Relaxed crystal structures

ScZr3C3O (Amm2), relaxed in r2SCAN:
{"group": "Amm2", "cell": {"a": 3.301, "b": 9.332, "c": 6.598}, "sites": [["Sc", "2a", 0, 0, 0.248], ["Zr", "2a", 0, 0, 0.7353], ["Zr", "4e", 0.5, 0.2544, -0.006], ["C", "2b", 0.5, 0, 0.497], ["C", "4d", 0, 0.2513, 0.2428], ["O", "2b", 0.5, 0, -0.0054]]}

Zr2CO (P63/mmc), relaxed in r2SCAN:
{"group": "P6_3/mmc", "cell": {"a": 3.248, "c": 11.224}, "sites": [["Zr", "4f", "1/3", "2/3", 0.1122], ["C", "2a", 0, 0, 0], ["O", "2d", "1/3", "2/3", 0.75]]}

Zr2CO (P63mc), relaxed in r2SCAN:
{"group": "P6_3mc", "cell": {"a": 3.249, "c": 11.064}, "sites": [["Zr", "2a", 0, 0, 0], ["Zr", "2b", "1/3", "2/3", 0.7314], ["C", "2b", "1/3", "2/3", 0.1098], ["O", "2b", "1/3", "2/3", 0.3713]]}

Zr2CO (P63/mmc), relaxed in r2SCAN:
{"group": "P6_3/mmc", "cell": {"a": 3.267, "c": 22.002}, "sites": [["Zr", "2a", 0, 0, 0], ["Zr", "4f", "1/3", "2/3", 0.6184], ["Zr", "2c", "1/3", "2/3", 0.25], ["C", "4f", "1/3", "2/3", 0.0652], ["O", "4e", 0, 0, 0.1867]]}

Zr2CO (R-3m), relaxed in r2SCAN:
{"group": "R-3m", "cell": {"a": 3.278, "c": 32.483}, "sites": [["Zr", "3a", 0, 0, 0], ["Zr", "3b", 0, 0, 0.5], ["Zr", "6c", 0, 0, 0.2524], ["C", "6c", 0, 0, 0.377], ["O", "6c", 0, 0, 0.124]]}
